Relaxed point defects in Al17P18H3 (R3m)

Each is one defect in a periodic cell, named by the atoms that it adds and removes. Nearby atoms may have rearranged, and its site needn't be the most stable one. Unless it was free, the lattice is the bulk crystal's, which may come from another functional.

Al in place of one P atom (Al35H6P35, charge +2), loosely relaxed in r2SCAN:
76
Lattice="-5.8186 -10.0782 0 -11.6373 0 0 0 -6.7188 -12.7474" pbc="T T T"
Al -7.302 -13.192 -12.674
H -10.114 -15.311 -12.54
Al -3.891 -6.916 -12.515
H -11.73 -13.513 -11.619
P -15.504 -13.463 -10.427
P -7.786 -13.486 -10.427
P -13.581 -10.096 -10.44
P -9.732 -10.081 -10.41
P -5.84 -10.108 -10.395
P -11.667 -6.735 -10.386
P -7.779 -6.738 -10.417
P -11.656 -13.48 -10.2
P -3.899 -6.836 -10.21
Al -7.803 -11.218 -9.671
Al -3.869 -11.221 -9.663
Al -9.69 -14.639 -9.561
Al -5.809 -14.574 -9.617
Al -11.658 -11.175 -9.592
Al -5.899 -7.894 -9.554
Al -9.716 -7.836 -9.605
Al -13.637 -14.62 -9.533
Al -1.913 -7.905 -9.542
P -15.372 -11.279 -7.288
P -7.932 -11.281 -7.304
P -11.663 -11.209 -7.225
P -13.601 -7.851 -7.188
P -9.731 -7.823 -7.227
P -5.876 -7.677 -7.187
P -7.78 -4.498 -7.165
P -3.887 -4.476 -7.199
P -11.655 -4.443 -7.245
H -6.81 -10.631 -6.756
H -4.854 -10.616 -6.746
H -5.846 -8.939 -6.547
Al -11.679 -6.688 -6.48
Al -11.657 -13.441 -6.41
Al -13.55 -10.071 -6.385
Al -9.77 -10.055 -6.443
Al -3.872 -6.693 -6.383
Al -9.712 -3.39 -6.397
Al -1.962 -3.384 -6.394
Al -7.856 -6.703 -6.319
P -9.738 -10.091 -4.09
P -5.865 -10.067 -4.141
P -11.758 -6.668 -4.126
P -13.629 -10.104 -4.023
P -3.956 -6.71 -4.011
P -5.857 -3.379 -4.029
P -9.733 -3.332 -4.03
P -1.997 -3.299 -4.027
P -7.851 -6.75 -3.93
Al -11.66 -11.204 -3.318
Al -15.64 -11.145 -3.272
Al -7.744 -11.105 -3.282
Al -13.651 -7.85 -3.312
Al -5.868 -7.918 -3.275
Al -9.87 -7.847 -3.339
Al -7.807 -4.481 -3.273
Al -3.9 -4.466 -3.25
Al -11.691 -4.441 -3.342
Al -11.126 -8.282 -1.139
P -13.464 -7.882 -0.906
P -5.685 -7.827 -0.867
P -7.755 -4.396 -0.867
P -3.858 -4.425 -0.852
P -11.654 -4.254 -0.946
P -9.739 -1.107 -0.866
P -5.828 -0.999 -0.892
P -1.985 -0.98 -0.855
H -11.759 -5.561 -0.434
Al -13.665 -10.081 -0.051
Al -1.973 -3.228 -0.065
Al -5.822 -10.055 -0.013
Al -15.374 -6.665 -0.047
Al -9.697 -3.297 -0.021
Al -5.786 -3.302 -0.039

Al in place of one P atom (Al35H6P35, charge +4), loosely relaxed in r2SCAN:
76
Lattice="-5.8186 -10.0782 0 -11.6373 0 0 0 -6.7188 -12.7474" pbc="T T T"
Al -3.915 -13.422 -12.738
Al -9.669 -10.007 -12.701
Al -1.992 -10.027 -12.725
Al -7.798 -6.786 -12.723
Al -11.632 -6.727 -12.71
Al -7.397 -13.246 -12.608
H -11.494 -13.476 -11.609
P -15.523 -13.449 -10.371
P -13.578 -10.057 -10.36
P -5.801 -10.082 -10.363
P -7.747 -6.717 -10.351
P -3.861 -6.676 -10.412
P -7.73 -13.437 -10.318
P -9.677 -10.072 -10.323
P -11.628 -6.719 -10.32
P -11.606 -13.426 -10.197
Al -5.785 -7.831 -9.66
Al -13.599 -14.559 -9.584
Al -7.731 -11.175 -9.572
Al -3.859 -11.207 -9.618
Al -11.638 -11.134 -9.561
Al -9.68 -7.831 -9.619
Al -1.933 -7.827 -9.57
Al -9.652 -14.57 -9.518
Al -5.785 -14.575 -9.523
P -5.721 -7.68 -7.29
P -15.369 -11.286 -7.245
P -7.857 -11.29 -7.184
P -11.649 -11.203 -7.181
P -13.549 -7.854 -7.167
P -3.838 -4.473 -7.155
P -7.728 -4.411 -7.216
P -9.625 -7.826 -7.068
P -11.603 -4.481 -7.124
H -4.837 -10.628 -6.67
H -5.793 -8.945 -6.67
H -6.799 -10.611 -6.537
Al -9.745 -10.153 -6.393
Al -13.55 -10.08 -6.364
Al -11.668 -6.709 -6.395
Al -7.592 -6.585 -6.426
Al -5.78 -3.359 -6.373
Al -3.798 -6.684 -6.348
Al -9.662 -3.386 -6.342
Al -1.921 -3.414 -6.31
Al -9.556 -7.809 -4.64
P -5.818 -10.103 -4.151
P -13.619 -10.131 -4.005
P -7.645 -6.691 -4.045
P -3.878 -6.725 -3.985
P -9.682 -3.353 -3.984
P -5.791 -3.394 -3.995
P -9.696 -10.082 -3.902
P -1.93 -3.371 -3.949
P -11.551 -6.815 -3.771
Al -5.778 -7.975 -3.257
Al -13.639 -7.918 -3.258
Al -11.723 -11.264 -3.219
Al -15.616 -11.171 -3.215
Al -7.613 -11.18 -3.187
Al -7.758 -4.46 -3.224
Al -3.857 -4.497 -3.173
Al -11.597 -4.442 -3.198
Al -10.329 -8.427 -2.068
P -13.703 -7.949 -0.866
P -5.811 -7.874 -0.847
P -7.79 -4.463 -0.827
P -3.87 -4.485 -0.796
P -11.629 -4.274 -0.827
P -9.717 -1.106 -0.813
P -5.855 -1.135 -0.826
P -1.933 -1.087 -0.808
H -12.554 -7.282 -0.395
H -11.59 -5.597 -0.356
Al -5.802 -3.386 -0.003
Al -3.892 -0.095 -0.014

Al in place of one P atom (Al35H6P35, charge -2), loosely relaxed in r2SCAN:
76
Lattice="-5.8186 -10.0782 0 -11.6373 0 0 0 -6.7188 -12.7474" pbc="T T T"
Al -9.709 -16.64 -12.651
H -9.573 -13.073 -12.52
P -11.64 -13.525 -10.509
P -15.527 -13.514 -10.392
P -7.778 -13.544 -10.425
P -5.85 -10.154 -10.37
P -13.561 -10.143 -10.394
P -9.737 -10.143 -10.412
P -11.656 -6.777 -10.378
P -7.784 -6.764 -10.384
P -3.887 -6.82 -10.273
Al -7.811 -11.306 -9.674
Al -3.871 -11.262 -9.672
Al -13.513 -14.564 -9.625
Al -9.761 -14.604 -9.607
Al -5.847 -14.604 -9.591
Al -11.642 -11.362 -9.633
Al -9.716 -7.899 -9.594
Al -5.848 -7.906 -9.617
Al -1.942 -7.915 -9.556
P -15.349 -11.312 -7.281
P -7.955 -11.292 -7.264
P -11.611 -11.204 -7.213
P -13.58 -7.87 -7.167
P -9.712 -7.838 -7.195
P -5.854 -7.69 -7.234
P -11.656 -4.484 -7.193
P -7.755 -4.483 -7.219
P -3.895 -4.496 -7.199
H -6.792 -10.692 -6.74
H -4.817 -10.638 -6.718
H -5.86 -8.944 -6.575
Al -11.643 -13.438 -6.396
Al -13.516 -10.104 -6.367
Al -11.655 -6.724 -6.363
Al -7.816 -6.678 -6.352
Al -3.868 -6.704 -6.384
Al -9.692 -3.426 -6.38
Al -1.981 -3.411 -6.37
Al -9.755 -10.037 -6.296
P -5.856 -10.098 -4.107
P -13.608 -10.124 -4.001
P -11.67 -6.71 -3.993
P -7.768 -6.707 -4
P -3.943 -6.731 -4.016
P -9.712 -3.354 -4.017
P -5.827 -3.332 -4.005
P -2 -3.307 -4.003
P -9.713 -9.98 -3.91
Al -13.632 -7.858 -3.292
Al -11.689 -4.441 -3.28
Al -15.624 -11.17 -3.224
Al -11.624 -11.168 -3.171
Al -7.737 -11.117 -3.174
Al -5.864 -7.936 -3.222
Al -7.758 -4.475 -3.218
Al -3.903 -4.487 -3.218
Al -9.691 -7.701 -2.935
P -13.849 -7.98 -0.926
P -11.684 -4.365 -0.916
P -5.91 -7.857 -0.825
P -7.743 -4.506 -0.839
P -3.894 -4.499 -0.821
P -9.735 -1.165 -0.822
P -5.793 -1.112 -0.781
P -2.014 -1.09 -0.772
H -11.499 -5.857 -0.668
H -12.531 -7.411 -0.581
Al -10.483 -7.561 -0.424
Al -7.96 -6.826 -0.138
Al -9.702 -3.408 -0.062
Al -3.998 -6.739 -0.026
Al -5.835 -3.366 -0.043
Al -1.971 -3.341 -0.035
Al -7.796 -0.082 -0.031
Al -0.04 -0.023 -0.04

Al in place of one P atom (Al35H6P35, charge +3, atomic moments summing to 0.4 μB), loosely relaxed in r2SCAN:
76
Lattice="-5.8186 -10.0782 0 -11.6373 0 0 0 -6.7188 -12.7474" pbc="T T T"
Al -5.813 -16.777 -12.738
Al -9.698 -10.032 -12.734
Al -7.271 -13.173 -12.626
Al -3.836 -6.904 -12.575
H -11.7 -13.509 -11.632
P -7.767 -13.454 -10.387
P -15.509 -13.447 -10.407
P -13.585 -10.07 -10.413
P -9.726 -10.068 -10.378
P -5.832 -10.074 -10.378
P -11.664 -6.722 -10.367
P -7.796 -6.724 -10.397
P -3.901 -6.764 -10.274
P -11.657 -13.457 -10.214
Al -9.689 -14.591 -9.557
Al -5.805 -14.569 -9.587
Al -11.66 -11.158 -9.583
Al -7.79 -11.186 -9.639
Al -3.868 -11.203 -9.649
Al -9.724 -7.829 -9.576
Al -5.884 -7.847 -9.58
Al -13.631 -14.596 -9.536
Al -1.93 -7.866 -9.549
P -15.382 -11.277 -7.277
P -7.916 -11.271 -7.269
P -11.664 -11.203 -7.212
P -13.607 -7.84 -7.184
P -9.727 -7.82 -7.184
P -5.86 -7.661 -7.212
P -7.778 -4.48 -7.168
P -3.883 -4.462 -7.194
P -11.651 -4.449 -7.21
H -6.809 -10.619 -6.692
H -4.857 -10.61 -6.727
H -5.833 -8.936 -6.606
Al -11.685 -6.692 -6.458
Al -11.655 -13.437 -6.406
Al -13.558 -10.067 -6.397
Al -9.769 -10.063 -6.434
Al -3.873 -6.677 -6.385
Al -9.71 -3.385 -6.383
Al -1.958 -3.383 -6.38
Al -7.83 -6.684 -6.343
P -5.858 -10.068 -4.153
P -11.794 -6.669 -4.052
P -13.643 -10.11 -4.031
P -9.736 -10.144 -4.042
P -3.978 -6.7 -4.012
P -5.86 -3.397 -4.022
P -9.733 -3.335 -4.017
P -1.996 -3.313 -4.013
P -7.828 -6.738 -3.941
Al -9.842 -7.857 -3.612
Al -15.647 -11.152 -3.261
Al -11.701 -11.235 -3.322
Al -7.699 -11.13 -3.261
Al -13.714 -7.874 -3.306
Al -5.863 -7.936 -3.263
Al -7.815 -4.472 -3.252
Al -11.684 -4.418 -3.296
Al -3.901 -4.467 -3.233
Al -11.318 -8.566 -1.282
P -13.518 -7.9 -0.903
P -5.694 -7.831 -0.856
P -11.646 -4.291 -0.908
P -9.755 -1.135 -0.858
P -5.847 -0.985 -0.885
P -1.942 -1.029 -0.852
P -7.752 -4.396 -0.849
P -3.859 -4.419 -0.84
H -11.738 -5.612 -0.435
H -9.951 -8.562 -0.229
Al -15.411 -6.647 -0.019
Al -5.785 -3.323 -0.011
Al -1.96 -3.259 -0.033
Al -7.898 -0.017 -0.017

Al in place of one P atom (Al35H6P35, charge +1, atomic moments summing to 0.3 μB), loosely relaxed in r2SCAN:
76
Lattice="-5.8186 -10.0782 0 -11.6373 0 0 0 -6.7188 -12.7474" pbc="T T T"
Al -4.003 -6.972 -12.613
H -10.252 -15.437 -12.534
H -11.659 -13.498 -11.598
P -15.508 -13.489 -10.453
P -7.819 -13.508 -10.452
P -5.857 -10.156 -10.38
P -13.588 -10.11 -10.439
P -9.735 -10.075 -10.433
P -7.766 -6.751 -10.422
P -11.676 -6.744 -10.403
P -3.907 -6.854 -10.27
P -11.643 -13.483 -10.17
Al -5.836 -14.573 -9.657
Al -7.828 -11.261 -9.684
Al -3.876 -11.251 -9.674
Al -13.639 -14.629 -9.556
Al -11.651 -11.17 -9.592
Al -5.883 -7.923 -9.573
Al -1.93 -7.908 -9.559
Al -9.717 -7.836 -9.621
Al -9.677 -14.667 -9.549
P -15.357 -11.28 -7.293
P -7.957 -11.296 -7.305
P -11.659 -4.441 -7.267
P -11.646 -11.21 -7.216
P -13.586 -7.855 -7.192
P -9.718 -7.825 -7.232
P -5.856 -7.696 -7.2
P -7.78 -4.486 -7.185
P -3.891 -4.513 -7.182
H -6.808 -10.668 -6.793
H -4.843 -10.617 -6.761
H -5.879 -8.946 -6.535
Al -11.663 -6.683 -6.482
Al -11.652 -13.451 -6.404
Al -13.533 -10.073 -6.373
Al -9.765 -10.047 -6.403
Al -7.83 -6.693 -6.356
Al -3.86 -6.724 -6.35
Al -9.717 -3.388 -6.405
Al -1.971 -3.4 -6.397
P -5.87 -10.07 -4.146
P -11.714 -6.665 -4.117
P -13.61 -10.101 -4.008
P -9.747 -10.081 -4.035
P -3.914 -6.751 -3.975
P -7.799 -6.732 -3.983
P -5.85 -3.385 -4.028
P -9.727 -3.316 -4.039
P -2.004 -3.309 -4.029
Al -15.634 -11.124 -3.263
Al -7.742 -11.114 -3.27
Al -9.795 -7.815 -3.335
Al -7.808 -4.475 -3.26
Al -11.683 -4.427 -3.349
Al -11.664 -11.223 -3.25
Al -13.577 -7.857 -3.249
Al -5.857 -7.932 -3.235
Al -3.902 -4.493 -3.241
P -11.66 -4.163 -0.955
P -13.278 -7.824 -0.873
Al -10.709 -7.589 -0.925
P -7.815 -4.434 -0.87
P -5.877 -1.222 -0.853
P -9.718 -1.001 -0.86
P -2.012 -0.984 -0.854
P -5.829 -7.765 -0.838
P -3.863 -4.477 -0.847
H -11.695 -5.459 -0.383
Al -13.56 -10.049 -0.072
Al -15.371 -6.723 -0.087
Al -7.833 -6.637 -0.076
Al -9.679 -3.213 -0.057
Al -2.013 -3.225 -0.065
Al -5.856 -10.004 -0.043
Al -5.84 -3.438 -0.033

Al in place of one P atom (Al35H6P35, charge -1, atomic moments summing to 0.3 μB), loosely relaxed in r2SCAN:
76
Lattice="-5.8186 -10.0782 0 -11.6373 0 0 0 -6.7188 -12.7474" pbc="T T T"
Al -7.79 -13.391 -12.711
H -9.504 -13.204 -12.607
Al -3.897 -6.708 -12.632
P -11.618 -13.525 -10.55
P -15.508 -13.512 -10.396
P -13.558 -10.149 -10.395
P -9.728 -10.134 -10.398
P -5.834 -10.139 -10.367
P -11.67 -6.764 -10.369
P -7.791 -6.761 -10.379
P -7.751 -13.502 -10.334
P -3.891 -6.819 -10.268
Al -3.866 -11.264 -9.667
Al -13.492 -14.562 -9.63
Al -9.76 -14.596 -9.606
Al -5.815 -14.598 -9.574
Al -11.636 -11.365 -9.641
Al -7.785 -11.255 -9.626
Al -9.727 -7.888 -9.592
Al -5.852 -7.897 -9.605
Al -1.952 -7.921 -9.56
P -15.353 -11.323 -7.278
P -7.936 -11.282 -7.233
P -11.628 -11.226 -7.223
P -13.603 -7.878 -7.18
P -9.731 -7.847 -7.199
P -5.866 -7.686 -7.225
P -11.654 -4.48 -7.192
P -7.759 -4.487 -7.223
P -3.896 -4.496 -7.202
H -6.809 -10.676 -6.652
H -4.819 -10.639 -6.728
H -5.841 -8.942 -6.578
Al -13.524 -10.109 -6.379
Al -11.683 -6.725 -6.421
Al -7.835 -6.682 -6.369
Al -3.881 -6.705 -6.379
Al -9.691 -3.435 -6.38
Al -5.831 -3.373 -6.393
Al -1.982 -3.411 -6.369
Al -9.773 -10.062 -6.335
P -5.887 -10.089 -4.102
P -11.728 -6.698 -4.07
P -13.629 -10.123 -4.006
P -9.749 -10.022 -3.962
P -7.815 -6.709 -4.014
P -3.969 -6.747 -4.006
P -9.729 -3.355 -4.012
P -5.848 -3.35 -4.006
P -2.008 -3.321 -3.996
Al -13.641 -7.858 -3.305
Al -11.695 -4.463 -3.301
Al -15.646 -11.163 -3.239
Al -11.653 -11.188 -3.183
Al -7.767 -11.124 -3.197
Al -5.912 -7.927 -3.234
Al -7.78 -4.483 -3.221
Al -3.921 -4.496 -3.222
Al -9.783 -7.734 -3.146
P -13.781 -7.972 -0.915
P -11.648 -4.315 -0.916
P -5.911 -7.85 -0.827
P -7.732 -4.46 -0.834
P -3.888 -4.512 -0.825
P -9.746 -1.121 -0.831
P -5.811 -1.144 -0.791
P -2 -1.125 -0.796
Al -10.176 -7.747 -0.67
H -12.604 -7.363 -0.406
H -11.559 -5.647 -0.425
Al -3.977 -6.746 -0.025
Al -5.818 -3.366 -0.034
Al -9.667 -3.337 -0.037
Al -1.984 -3.345 -0.022
Al -7.789 -0.094 -0.019
Al -0.064 -0.016 -0.024

Al in place of one P atom (Al35H6P35, charge -3, atomic moments summing to 0.3 μB), loosely relaxed in r2SCAN:
76
Lattice="-5.8186 -10.0782 0 -11.6373 0 0 0 -6.7188 -12.7474" pbc="T T T"
Al -9.775 -16.699 -12.679
Al -7.845 -13.401 -12.729
H -9.54 -13.046 -12.484
P -11.657 -13.497 -10.455
P -15.524 -13.489 -10.401
P -13.572 -10.109 -10.421
P -9.735 -10.124 -10.413
P -5.841 -10.13 -10.378
P -11.673 -6.753 -10.381
P -7.793 -6.745 -10.381
P -7.759 -13.496 -10.349
P -3.909 -6.784 -10.294
Al -11.654 -11.329 -9.653
Al -7.8 -11.253 -9.652
Al -3.863 -11.238 -9.677
Al -9.778 -14.565 -9.615
Al -5.824 -14.585 -9.58
Al -13.521 -14.547 -9.612
Al -9.727 -7.884 -9.603
Al -5.854 -7.886 -9.624
Al -1.967 -7.894 -9.575
P -15.353 -11.312 -7.275
P -7.948 -11.285 -7.253
P -11.642 -11.206 -7.228
P -13.598 -7.854 -7.182
P -9.725 -7.835 -7.198
P -5.853 -7.676 -7.238
P -11.652 -4.48 -7.186
P -7.774 -4.472 -7.206
P -3.883 -4.481 -7.2
H -6.826 -10.659 -6.675
H -4.821 -10.636 -6.714
H -5.848 -8.928 -6.575
Al -11.645 -13.439 -6.398
Al -13.527 -10.088 -6.369
Al -11.675 -6.718 -6.365
Al -7.82 -6.671 -6.367
Al -3.873 -6.684 -6.372
Al -9.778 -10.06 -6.346
Al -9.702 -3.422 -6.346
Al -1.973 -3.405 -6.349
P -5.868 -10.087 -4.078
P -13.629 -10.115 -4.003
P -9.74 -10.033 -3.989
P -11.715 -6.695 -4.012
P -7.772 -6.712 -4.022
P -3.955 -6.728 -4.006
P -9.736 -3.357 -3.984
P -5.849 -3.347 -4.007
P -1.988 -3.319 -3.984
Al -13.647 -7.86 -3.25
Al -15.635 -11.169 -3.188
Al -11.656 -11.18 -3.179
Al -7.762 -11.123 -3.182
Al -5.873 -7.922 -3.193
Al -7.783 -4.483 -3.203
Al -3.91 -4.478 -3.207
Al -9.725 -7.766 -3.148
Al -11.695 -4.447 -3.14
P -13.788 -7.957 -0.894
P -5.88 -7.802 -0.801
P -3.881 -4.467 -0.815
P -11.705 -4.42 -0.836
P -7.764 -4.448 -0.825
P -9.751 -1.142 -0.794
P -5.849 -1.136 -0.791
P -2.052 -1.042 -0.79
Al -10.093 -7.641 -0.651
H -11.461 -6.782 -0.711
H -12.41 -7.332 -0.623
Al -5.885 -10.061 -0.053
Al -9.791 -3.409 -0.077
Al -5.843 -3.363 -0.058
Al -1.912 -3.299 -0.09
Al -3.937 -6.725 -0.049
Al -7.82 -0.051 -0.037

Al in place of one H atom (Al35H5P36, charge +2), loosely relaxed in r2SCAN:
76
Lattice="-5.8186 -10.0782 0 -11.6373 0 0 0 -6.7188 -12.7474" pbc="T T T"
Al -17.44 -16.781 -12.725
Al -7.78 -13.442 -12.724
Al -4.013 -13.416 -12.697
Al -5.816 -10.119 -12.733
Al -1.982 -10.073 -12.711
Al -7.657 -6.898 -12.673
Al -3.779 -6.819 -12.744
Al -11.584 -14.108 -12.465
P -7.783 -13.476 -10.356
P -13.591 -10.111 -10.354
P -9.706 -10.087 -10.392
P -3.863 -6.766 -10.366
P -15.538 -13.48 -10.341
P -11.661 -13.511 -10.261
P -5.834 -10.11 -10.339
P -7.76 -6.752 -10.338
P -11.642 -6.741 -10.346
Al -11.637 -11.193 -9.593
Al -7.782 -11.232 -9.609
Al -3.89 -11.232 -9.593
Al -5.802 -7.867 -9.585
Al -13.627 -14.608 -9.503
Al -9.671 -14.627 -9.52
Al -5.842 -14.588 -9.541
Al -9.722 -7.867 -9.545
Al -1.925 -7.871 -9.544
P -15.359 -11.309 -7.223
P -11.613 -11.252 -7.209
P -7.906 -11.312 -7.233
P -13.567 -7.868 -7.159
P -9.695 -7.867 -7.162
P -5.82 -7.686 -7.212
P -11.635 -4.497 -7.158
P -3.884 -4.511 -7.156
P -7.752 -4.512 -7.142
H -6.792 -10.667 -6.67
H -4.818 -10.646 -6.631
H -5.806 -8.981 -6.649
Al -13.506 -10.107 -6.385
Al -9.737 -10.097 -6.359
Al -11.632 -6.738 -6.383
Al -1.951 -3.43 -6.351
Al -7.8 -6.727 -6.323
Al -3.843 -6.723 -6.345
Al -9.687 -3.424 -6.347
Al -5.816 -3.392 -6.35
P -5.826 -10.097 -4.113
P -13.569 -10.153 -4.01
P -9.692 -10.133 -3.984
P -7.772 -6.757 -3.95
P -3.92 -6.753 -3.971
P -11.649 -6.741 -3.979
P -9.685 -3.358 -3.981
P -5.828 -3.406 -3.968
P -1.963 -3.371 -3.981
Al -13.603 -7.904 -3.376
Al -15.591 -11.158 -3.254
Al -11.635 -4.467 -3.301
Al -11.624 -11.244 -3.211
Al -7.674 -11.182 -3.234
Al -5.842 -7.959 -3.209
Al -9.716 -7.894 -3.248
Al -7.77 -4.511 -3.185
Al -3.881 -4.511 -3.194
H -12.944 -6.57 -1.046
P -13.694 -7.797 -0.907
P -11.587 -4.205 -0.897
P -9.662 -7.943 -0.835
P -5.868 -7.843 -0.803
P -7.763 -4.488 -0.791
P -3.874 -4.501 -0.795
P -5.74 -1.161 -0.809
P -1.859 -1.165 -0.827
P -9.636 -0.99 -0.84
H -11.244 -5.507 -0.388
Al -9.598 -3.217 -0.011

Al in place of one H atom (Al35H5P36, charge -2), loosely relaxed in r2SCAN:
76
Lattice="-5.8186 -10.0782 0 -11.6373 0 0 0 -6.7188 -12.7474" pbc="T T T"
Al -7.677 -6.747 -12.737
Al -11.704 -14.644 -12.431
P -15.527 -13.469 -10.37
P -11.652 -13.464 -10.362
P -7.761 -13.452 -10.368
P -13.573 -10.08 -10.383
P -9.695 -10.075 -10.368
P -5.819 -10.085 -10.365
P -11.642 -6.728 -10.359
P -7.788 -6.735 -10.367
P -3.861 -6.719 -10.373
Al -5.817 -7.807 -9.667
Al -13.565 -14.577 -9.577
Al -9.717 -14.56 -9.584
Al -5.827 -14.57 -9.563
Al -11.629 -11.218 -9.623
Al -7.765 -11.211 -9.626
Al -3.866 -11.217 -9.648
Al -1.932 -7.843 -9.559
Al -9.717 -7.848 -9.546
P -15.347 -11.3 -7.255
P -5.82 -7.65 -7.266
P -7.911 -11.284 -7.229
P -11.626 -11.217 -7.207
P -13.57 -7.849 -7.156
P -11.635 -4.486 -7.159
P -7.751 -4.493 -7.183
P -3.876 -4.476 -7.19
P -9.716 -7.843 -7.145
H -4.815 -10.645 -6.669
H -5.795 -8.937 -6.685
H -6.813 -10.649 -6.621
Al -13.514 -10.087 -6.353
Al -3.849 -6.686 -6.36
Al -5.818 -3.373 -6.37
Al -9.757 -10.073 -6.33
Al -11.648 -6.724 -6.31
Al -7.796 -6.7 -6.34
Al -9.677 -3.415 -6.345
Al -1.952 -3.408 -6.339
P -5.828 -10.098 -4.063
P -13.594 -10.134 -3.995
P -9.699 -10.107 -3.965
P -7.763 -6.748 -3.975
P -3.912 -6.741 -3.997
P -5.824 -3.397 -3.988
P -9.679 -3.344 -3.985
P -1.959 -3.35 -3.975
P -11.667 -6.709 -3.922
Al -11.643 -11.237 -3.197
Al -7.694 -11.164 -3.152
Al -13.628 -7.891 -3.22
Al -9.705 -7.855 -3.176
Al -5.827 -7.938 -3.178
Al -7.766 -4.506 -3.178
Al -3.875 -4.507 -3.179
Al -11.626 -4.418 -3.174
Al -15.594 -11.165 -3.148
P -13.87 -8.042 -0.917
P -11.572 -4.204 -0.864
P -9.58 -7.875 -0.843
P -5.844 -7.833 -0.789
P -7.744 -4.492 -0.79
P -3.825 -4.513 -0.789
P -5.808 -1.207 -0.833
P -9.657 -1.1 -0.762
P -1.996 -1.087 -0.766
H -12.098 -6.681 -0.735
H -11.702 -5.916 -0.549
Al -9.791 -10.045 0.001
Al -3.912 -6.762 -0.018
Al -7.76 -6.734 -0.017
Al -5.787 -3.414 -0.045
Al -13.535 -3.314 -0.035
Al -9.665 -3.301 -0.021
Al -0.003 -0.02 -0.032

Al in place of one H atom (Al35H5P36, charge +1, atomic moments summing to 0.4 μB), loosely relaxed in r2SCAN:
76
Lattice="-5.8186 -10.0782 0 -11.6373 0 0 0 -6.7188 -12.7474" pbc="T T T"
Al -7.78 -13.439 -12.729
Al -4 -13.416 -12.723
Al -1.947 -10.086 -12.735
Al -7.627 -6.73 -12.701
Al -11.516 -14.782 -12.216
P -15.524 -13.467 -10.356
P -7.784 -13.457 -10.353
P -13.583 -10.083 -10.368
P -9.715 -10.077 -10.391
P -11.645 -6.726 -10.365
P -3.896 -6.699 -10.409
P -11.659 -13.487 -10.3
P -5.827 -10.089 -10.347
P -7.782 -6.713 -10.345
Al -5.834 -14.569 -9.563
Al -11.639 -11.201 -9.616
Al -7.782 -11.209 -9.619
Al -3.879 -11.219 -9.617
Al -9.722 -7.854 -9.557
Al -5.826 -7.829 -9.625
Al -1.947 -7.833 -9.582
Al -13.595 -14.573 -9.498
Al -9.697 -14.565 -9.503
P -15.358 -11.301 -7.24
P -7.917 -11.298 -7.236
P -11.631 -11.226 -7.22
P -9.709 -7.858 -7.169
P -13.581 -7.847 -7.188
P -5.83 -7.662 -7.243
P -11.636 -4.485 -7.173
P -7.77 -4.507 -7.132
P -3.874 -4.501 -7.143
H -6.801 -10.65 -6.663
H -4.82 -10.637 -6.654
H -5.796 -8.963 -6.705
Al -13.518 -10.082 -6.382
Al -9.755 -10.085 -6.355
Al -11.644 -6.726 -6.383
Al -3.854 -6.714 -6.352
Al -5.825 -3.378 -6.376
Al -7.812 -6.72 -6.323
Al -9.695 -3.412 -6.338
Al -1.944 -3.417 -6.347
P -5.817 -10.09 -4.123
P -13.58 -10.122 -4.009
P -9.691 -10.126 -3.982
P -11.656 -6.724 -3.984
P -3.939 -6.74 -3.987
P -5.83 -3.393 -3.992
P -1.956 -3.358 -3.982
P -9.693 -3.341 -3.975
P -7.779 -6.751 -3.95
Al -13.617 -7.867 -3.348
Al -11.636 -4.459 -3.264
Al -11.635 -11.234 -3.214
Al -7.664 -11.17 -3.231
Al -15.591 -11.144 -3.22
Al -5.849 -7.955 -3.208
Al -9.727 -7.885 -3.231
Al -7.771 -4.498 -3.19
Al -3.883 -4.497 -3.203
P -13.754 -7.855 -0.928
P -11.574 -4.27 -0.875
P -9.646 -7.913 -0.84
P -5.866 -7.839 -0.806
P -7.753 -4.483 -0.797
P -3.861 -4.491 -0.806
P -5.751 -1.157 -0.823
P -1.84 -1.174 -0.83
P -9.602 -1.013 -0.817
H -12.764 -6.861 -0.662
H -11.356 -5.577 -0.387
Al -3.76 -0.09 -0.066
Al -17.411 -10.073 -0.006
Al -5.807 -3.388 -0.003
Al -9.614 -3.237 -0.02
